Relaxed point defects in Sc3IrO6 (R-3)

Each is one defect in a periodic cell, named by the atoms that it adds and removes. Nearby atoms may have rearranged, and its site needn't be the most stable one. Unless it was free, the lattice is the bulk crystal's, which may come from another functional.

One interstitial Na atom (Ir8NaO48Sc24, charge -1), relaxed in r2SCAN:
81
Lattice="0 0 -10.3668 -8.8506 5.1099 -3.4556 8.8506 5.1099 -3.4556" pbc="T T T"
O 0.57 8.796 -15.752
Sc -1.48 8.384 -15.215
O 2.7 7.742 -14.609
Ir 8.836 5.114 -13.634
O 3.626 4.195 -13.18
O -1.186 8.499 -13.227
Sc -3.583 5.644 -12.57
O 0.992 6.332 -12.554
Sc 2.372 7.972 -12.6
O 0.554 3.701 -12.489
O -1.526 5.34 -12.528
Sc 5.236 5.607 -12.529
O 7.327 5.324 -12.268
Sc -6.529 4.74 -11.791
O 3.509 6.417 -11.756
O -5.329 6.456 -11.829
Sc -0.78 7.113 -11.751
Sc -1.373 3.411 -11.735
Sc 2.164 4.775 -11.734
O -2.898 7.451 -11.675
O 2.536 2.705 -11.084
O 5.382 4.002 -11.11
O -3.386 4.056 -11.127
O 1.046 8.262 -10.964
Ir 0.232 9.965 -10.939
Ir 4.437 7.646 -10.397
O -6.776 4.876 -9.815
O -1.069 3.784 -9.741
O 1.828 4.996 -9.704
O -0.814 6.843 -9.682
Sc 2.263 2.892 -9.064
Sc 5.842 4.235 -9.095
Sc -3.111 4.335 -9.113
O 5.046 6.203 -9.043
O -3.929 6.254 -9.017
O 2.943 7.884 -8.983
Sc 0.798 8.21 -8.911
O 0.944 1.217 -8.843
Ir 0.009 5.199 -8.694
Sc -0.853 2.224 -8.356
O -2.959 2.394 -8.409
O 3.876 3.972 -8.334
Sc -5.892 5.939 -8.296
Sc 3.1 5.944 -8.273
Sc -2.297 7.359 -8.28
O -4.987 3.987 -8.231
O -0.992 8.963 -8.022
O 0.806 3.576 -7.704
O -1.818 5.299 -7.687
O 7.133 5.409 -7.689
O 1.085 6.594 -7.589
Ir 4.389 2.552 -6.952
Na -0.024 0.047 -6.765
O -0.896 1.976 -6.402
O -5.604 6.166 -6.25
O -2.741 7.465 -6.268
O 3.432 6.143 -6.247
Sc 0.707 3.139 -5.669
O 5.396 3.786 -5.655
Sc -2.221 5.421 -5.68
O 2.821 2.755 -5.601
O -3.494 3.792 -5.625
Sc 6.795 5.425 -5.621
Sc 1.372 6.815 -5.587
Ir 4.505 7.61 -5.23
Sc -2.218 2.262 -4.864
O -0.602 6.494 -4.931
O -1.004 3.975 -4.822
Sc -5.237 4.611 -4.812
Sc 3.633 4.571 -4.843
O 1.533 4.912 -4.85
O -7.279 4.889 -4.547
O -3.687 6.035 -4.21
O 5.245 5.958 -4.186
O 0.734 1.717 -4.142
Ir 0.002 5.127 -3.508
O -2.532 2.375 -2.782
O -5.062 4.147 -2.812
Sc 1.257 1.649 -2.134
Ir 4.326 2.537 -1.771
O -0.616 1.463 -1.147

One interstitial Na atom (Ir8NaO48Sc24, charge -3), loosely relaxed in r2SCAN:
81
Lattice="0 0 -10.3668 -8.8506 5.1099 -3.4556 8.8506 5.1099 -3.4556" pbc="T T T"
O 0.557 8.798 -15.723
Sc -1.494 8.39 -15.22
O 2.707 7.765 -14.61
Ir 8.835 5.113 -13.616
O -1.224 8.469 -13.26
O 3.634 4.197 -13.182
Sc -3.568 5.619 -12.568
O 0.987 6.305 -12.611
O 0.556 3.698 -12.464
O -1.516 5.31 -12.53
Sc 5.226 5.635 -12.546
Sc 2.308 8.048 -12.548
O 7.313 5.336 -12.277
O -5.326 6.463 -11.855
Sc -6.531 4.748 -11.798
Sc 2.16 4.796 -11.756
O 3.485 6.456 -11.801
Sc -1.357 3.389 -11.724
Sc -0.779 7.141 -11.746
O -2.909 7.4 -11.701
O 2.574 2.741 -11.064
O -3.372 4.033 -11.125
O 5.382 4.071 -11.133
O 0.864 8.144 -11.074
Ir 4.411 7.669 -10.431
Na 8.806 5.114 -10.124
O -6.77 4.928 -9.847
O -1.059 3.778 -9.723
O 1.8 5.01 -9.723
O -0.865 6.828 -9.663
Sc 2.249 2.894 -9.065
Sc 5.78 4.196 -9.083
Sc -3.113 4.353 -9.117
O 4.966 6.212 -9.121
O -3.897 6.262 -9.037
O 2.909 7.889 -9.034
Sc 0.781 8.311 -9.026
O 0.933 1.227 -8.835
Ir 0 5.214 -8.681
O -2.956 2.404 -8.409
Sc -0.858 2.217 -8.329
O -4.974 4.022 -8.275
O 3.821 3.983 -8.319
Sc 3.053 5.963 -8.292
Sc -2.293 7.347 -8.26
Sc -5.93 5.978 -8.223
O -0.983 8.961 -8.016
O 0.794 3.581 -7.703
O 6.795 5.239 -7.686
O -1.822 5.27 -7.659
O 1.073 6.64 -7.604
Ir -8.301 5.019 -7.434
Ir 4.4 2.552 -6.958
O -0.884 1.934 -6.374
O 3.425 6.155 -6.266
O -2.728 7.438 -6.254
O -5.493 6.171 -6.18
Sc 0.722 3.165 -5.656
Sc -2.219 5.374 -5.651
Sc 6.866 5.38 -5.688
O 2.857 2.797 -5.637
O -3.491 3.735 -5.598
O 5.393 3.755 -5.616
Sc 1.372 6.836 -5.598
Ir 4.519 7.596 -5.232
Sc -2.252 2.133 -4.852
Sc 3.65 4.588 -4.853
O 1.542 4.934 -4.861
O -0.598 6.47 -4.947
O -1.027 3.911 -4.812
Sc -5.24 4.584 -4.817
O -7.227 4.888 -4.44
O 5.268 5.943 -4.204
O -3.666 6.027 -4.202
O 0.996 1.891 -4.118
Ir -0.004 5.093 -3.519
O -2.5 2.359 -2.784
O -5.042 4.13 -2.806
Sc 1.296 1.615 -2.108
Ir 4.36 2.555 -1.747
O -0.601 1.467 -1.112

One interstitial Na atom (Ir8NaO48Sc24, charge -2, atomic moments summing to 0.9 μB), loosely relaxed in r2SCAN:
81
Lattice="0 0 -10.3668 -8.8506 5.1099 -3.4556 8.8506 5.1099 -3.4556" pbc="T T T"
O 0.566 8.797 -15.748
Sc -1.482 8.389 -15.21
O 2.703 7.745 -14.611
Ir 8.831 5.116 -13.627
O 3.628 4.195 -13.179
O -1.184 8.491 -13.238
Sc -3.565 5.643 -12.565
O 0.989 6.313 -12.593
Sc 2.339 8.004 -12.58
O 0.554 3.69 -12.487
O -1.511 5.334 -12.518
Sc 5.229 5.617 -12.53
O 7.319 5.332 -12.272
Sc -6.526 4.743 -11.804
O 3.493 6.431 -11.773
O -5.323 6.461 -11.845
Sc -1.367 3.406 -11.729
Sc 2.158 4.78 -11.745
Sc -0.755 7.14 -11.731
O -2.892 7.437 -11.689
O 2.548 2.72 -11.077
O -3.384 4.049 -11.127
O 5.391 4.032 -11.109
O 0.965 8.147 -10.991
Ir 4.419 7.655 -10.409
O -6.763 4.894 -9.848
O -1.075 3.783 -9.732
O 1.811 5.001 -9.713
O -0.862 6.831 -9.66
Sc 2.263 2.892 -9.066
Sc 5.84 4.232 -9.075
Sc -3.133 4.349 -9.111
O 5.015 6.209 -9.074
O -3.934 6.26 -9.018
O 2.929 7.887 -8.995
Sc 0.783 8.24 -8.944
O 0.939 1.223 -8.844
Ir -0.002 5.203 -8.688
O -2.967 2.4 -8.41
Sc -0.86 2.222 -8.348
O 3.863 3.979 -8.335
Sc 3.081 5.949 -8.285
Sc -5.963 5.965 -8.255
Sc -2.317 7.354 -8.268
O -5.002 4.004 -8.239
O -0.997 8.966 -8.022
O 0.803 3.578 -7.713
O -1.828 5.284 -7.675
O 7.022 5.332 -7.689
O 1.077 6.608 -7.594
Ir -8.442 4.911 -7.461
Ir 4.397 2.553 -6.957
Na -0.024 0.04 -6.728
O -0.891 1.961 -6.393
O 3.428 6.148 -6.257
O -2.735 7.455 -6.255
O -5.554 6.173 -6.21
Sc 0.716 3.161 -5.676
Sc -2.22 5.401 -5.666
Sc 6.813 5.408 -5.65
O 2.837 2.782 -5.633
O -3.496 3.769 -5.615
O 5.389 3.781 -5.643
Sc 1.372 6.824 -5.591
Ir 4.511 7.604 -5.232
Sc -2.234 2.206 -4.86
O 1.535 4.922 -4.858
O -0.6 6.484 -4.937
O -1.016 3.941 -4.821
Sc -5.236 4.601 -4.811
Sc 3.636 4.581 -4.845
O -7.26 4.885 -4.499
O 0.897 1.793 -4.162
O -3.674 6.033 -4.203
O 5.251 5.952 -4.19
Ir -0.004 5.108 -3.516
O -2.519 2.375 -2.784
O -5.046 4.14 -2.811
Sc 1.277 1.628 -2.132
Ir 4.342 2.547 -1.753
O -0.612 1.461 -1.142

One interstitial Na atom (Ir8NaO48Sc24, atomic moments summing to 0.9 μB), loosely relaxed in r2SCAN:
81
Lattice="0 0 -10.3668 -8.8506 5.1099 -3.4556 8.8506 5.1099 -3.4556" pbc="T T T"
O 0.578 8.796 -15.764
Sc -1.471 8.382 -15.219
O 2.701 7.756 -14.596
Ir 8.843 5.112 -13.648
O 3.625 4.194 -13.17
O -1.195 8.504 -13.22
Sc -3.596 5.63 -12.575
Sc 2.369 7.983 -12.596
O 0.558 3.696 -12.492
O -1.537 5.325 -12.537
Sc 5.232 5.604 -12.516
O 0.995 6.351 -12.532
O 7.331 5.317 -12.283
Sc -6.53 4.746 -11.772
O 3.505 6.426 -11.752
O -5.331 6.459 -11.826
Sc -0.806 7.084 -11.781
Sc -1.375 3.405 -11.734
Sc 2.165 4.789 -11.729
O -2.91 7.438 -11.682
O 2.558 2.713 -11.076
O -3.384 4.048 -11.128
O 5.378 3.986 -11.123
O 0.975 8.406 -11.001
Ir 0.097 10.081 -10.965
Ir 4.443 7.644 -10.4
O -6.775 4.898 -9.78
O -1.056 3.767 -9.738
O 1.829 4.996 -9.704
O -0.786 6.859 -9.706
Sc 2.255 2.892 -9.058
Sc 5.797 4.205 -9.124
Sc -3.085 4.315 -9.116
O 5.036 6.186 -9.055
O -3.873 6.247 -9.049
O 2.932 7.884 -9.01
Sc 0.807 8.197 -8.923
O 0.943 1.215 -8.847
Ir 0.013 5.201 -8.699
O -2.947 2.383 -8.397
Sc -0.854 2.208 -8.342
O 3.856 3.972 -8.318
Sc 3.094 5.945 -8.271
Sc -5.779 5.953 -8.33
Sc -2.272 7.354 -8.28
O -4.974 3.987 -8.231
O -0.977 8.975 -8.057
O 0.794 3.578 -7.697
O -1.806 5.294 -7.683
O 7.045 5.338 -7.645
O 1.08 6.607 -7.598
Ir 4.392 2.554 -6.951
Na -0.017 0.034 -6.766
O -0.886 1.953 -6.368
O -5.6 6.15 -6.267
O -2.727 7.456 -6.271
O 3.422 6.146 -6.244
Sc 0.72 3.147 -5.688
Sc -2.201 5.417 -5.674
O 2.824 2.768 -5.595
O -3.484 3.784 -5.622
O 5.386 3.776 -5.628
Sc 1.381 6.823 -5.59
Sc 6.734 5.438 -5.548
Ir 4.495 7.616 -5.235
Sc -2.253 2.267 -4.872
O -0.594 6.491 -4.925
O -0.981 3.947 -4.797
Sc -5.23 4.605 -4.818
Sc 3.621 4.575 -4.829
O 1.528 4.914 -4.846
O -7.288 4.896 -4.594
O -3.682 6.024 -4.218
O 5.221 5.976 -4.166
O 0.851 1.645 -4.133
Ir 0.007 5.131 -3.499
O -2.538 2.364 -2.791
O -5.083 4.147 -2.816
Sc 1.3 1.687 -2.071
Ir 4.334 2.526 -1.784
O -0.611 1.464 -1.155

One interstitial Na atom (Ir18NaO108Sc54, charge +1), relaxed in r2SCAN:
181
Lattice="4.4253 -7.6649 10.3668 -8.8506 0 10.3668 -4.4253 -7.6649 -10.3668" pbc="T T T"
Ir -4.425 -7.664 -10.333
Na -4.424 -7.664 -7.425
Ir -4.425 -7.664 -5.011
O -3.646 -9.343 -4.116
O -6.269 -7.5 -4.116
O -3.362 -6.15 -4.115
O -1.531 -10.004 -2.102
Sc -3.629 -9.711 -2.102
O -7.898 -9.001 -2.102
Sc -6.595 -7.331 -2.102
Sc -3.05 -5.952 -2.102
O -3.845 -3.988 -2.102
Sc -1.375 -11.934 -1.363
Sc -9.648 -8.171 -1.365
Sc -2.252 -2.888 -1.363
O -0.581 -13.902 -1.326
Sc -6.685 -10.549 -1.322
O -5.379 -8.883 -1.339
Sc -0.797 -8.18 -1.322
O -11.748 -7.875 -1.326
O -2.893 -7.881 -1.339
O -5.003 -6.23 -1.339
Sc -5.793 -4.265 -1.322
O -0.945 -1.217 -1.326
O -3.391 -11.294 -0.705
O -8.086 -6.745 -0.705
O -1.798 -4.954 -0.705
Ir -4.425 -7.664 0.01
O -1.057 -11.637 0.654
O -7.039 -10.381 0.704
O -9.55 -8.596 0.654
O -0.766 -8.57 0.705
O -5.471 -4.043 0.705
O -2.669 -2.76 0.655
Sc -3.095 -11.024 1.304
Sc -8 -7.136 1.304
Sc -2.18 -4.832 1.305
O -1.529 -15.121 1.404
O -3.855 -9.086 1.368
O -5.941 -7.447 1.368
O -3.479 -6.459 1.368
O -12.331 -6.443 1.403
O 0.585 -1.428 1.404
Ir -8.835 -10.23 1.731
Ir 0.002 -10.201 1.731
Ir -4.442 -2.562 1.731
Sc -0.837 -13.097 2.068
O -2.897 -12.951 2.087
O -5.015 -11.339 2.11
Sc -5.803 -9.382 2.149
Sc -10.924 -8.056 2.066
Sc -2.248 -7.999 2.149
O -9.769 -6.345 2.088
O -0.948 -6.338 2.11
Sc -5.223 -5.612 2.149
O -7.313 -5.317 2.11
O -0.61 -3.697 2.088
Sc -1.513 -1.84 2.067
O -8.085 -11.867 2.764
O 0.76 -11.849 2.764
O -10.642 -10.062 2.763
O -1.814 -10.071 2.752
O -7.815 -8.722 2.752
O 1.045 -8.733 2.764
O -3.647 -4.2 2.752
O -6.234 -2.393 2.764
O -3.394 -1.082 2.763
Ir -4.42 -12.768 3.458
Ir -8.848 -5.117 3.458
Ir -0.007 -5.108 3.458
O -0.747 -13.694 4.183
O -5.469 -9.151 4.164
O -11.486 -7.836 4.184
O -2.616 -7.825 4.164
O -5.19 -6.017 4.164
O -1.042 -1.464 4.183
O -3.84 -14.202 4.81
O -5.947 -12.563 4.808
Sc -8.046 -12.267 4.786
Sc 0.809 -12.252 4.8
O -3.478 -11.553 4.815
Sc -11.015 -9.903 4.799
Sc -2.173 -9.891 4.786
Sc -7.479 -8.502 4.785
Sc 1.372 -8.499 4.786
O -8.266 -6.54 4.815
O 0.578 -6.533 4.808
O -10.379 -4.903 4.81
O -1.531 -4.9 4.816
Sc -3.623 -4.601 4.786
O -7.906 -3.897 4.807
O 0.944 -3.888 4.81
Sc -6.601 -2.227 4.785
Sc -3.069 -0.838 4.799
Ir -4.425 -7.664 5.191
Sc -5.797 -14.488 5.584
Sc -2.261 -13.092 5.6
O -9.798 -11.443 5.562
O -0.947 -11.434 5.561
Sc -5.228 -10.729 5.595
O -7.324 -10.434 5.558
O 1.534 -10.428 5.562
O -9.429 -8.792 5.56
O -0.577 -8.79 5.558
Sc -10.208 -6.825 5.599
Sc -1.37 -6.828 5.595
Sc -6.677 -5.437 5.595
Sc 2.17 -5.44 5.584
O -5.374 -3.769 5.558
Sc -9.648 -3.065 5.584
Sc -0.807 -3.076 5.599
O -2.9 -2.767 5.56
O -5.011 -1.122 5.562
O -7.808 -13.842 6.22
O -3.657 -9.31 6.217
O -6.234 -7.507 6.216
O 2.617 -7.505 6.22
O -3.384 -6.177 6.217
O -8.084 -1.646 6.219
Ir -8.849 -10.222 6.913
Ir 0.002 -10.217 6.913
Ir -4.428 -2.554 6.913
O -5.471 -14.251 7.607
O -2.617 -12.921 7.62
O -5.196 -11.123 7.617
O -9.882 -6.602 7.62
O -1.044 -6.603 7.616
O -7.035 -5.268 7.616
O 1.802 -5.277 7.607
O -9.606 -3.465 7.607
O -0.776 -3.47 7.62
Sc -7.483 -13.612 8.244
Sc -3.622 -9.704 8.241
Sc -6.593 -7.34 8.241
Sc 2.255 -7.339 8.244
Sc -3.06 -5.949 8.241
Sc -8.047 -2.042 8.244
O -8.267 -11.653 8.266
O -1.524 -10.003 8.27
O -7.901 -9.007 8.269
O 0.95 -8.997 8.265
O -3.849 -3.983 8.27
O -5.958 -2.344 8.265
Ir -4.428 -12.766 8.642
Ir -8.841 -5.111 8.642
Ir -0.006 -5.116 8.642
Sc -6.678 -10.545 9.05
O -5.373 -8.882 9.021
Sc -0.804 -8.175 9.05
O -2.897 -7.876 9.02
O -5.006 -6.235 9.02
Sc -5.793 -4.273 9.05
O -6.234 -12.617 9.68
O -3.384 -11.284 9.672
O -8.08 -6.756 9.672
O 0.769 -6.755 9.679
O -1.81 -4.953 9.672
O -7.809 -3.621 9.68
Ir -4.425 -7.664 10.375
O -7.04 -10.38 11.078
O -0.766 -8.571 11.077
O -5.469 -4.043 11.077
Sc -6.578 -12.448 11.697
Sc -3.056 -11.053 11.693
O -3.844 -9.094 11.729
O -5.953 -7.453 11.73
Sc -8.044 -7.155 11.693
Sc 0.794 -7.137 11.697
O -3.478 -6.446 11.729
Sc -2.174 -4.785 11.693
Sc -7.491 -3.409 11.697
O -5.002 -11.349 12.473
Sc -5.789 -9.379 12.506
Sc -2.258 -7.988 12.506
O -0.946 -6.322 12.473
Sc -5.228 -5.626 12.506
O -7.327 -5.323 12.473
O -5.464 -9.149 14.527
O -2.62 -7.822 14.527
O -5.191 -6.022 14.527
Ir -4.425 -7.664 15.558
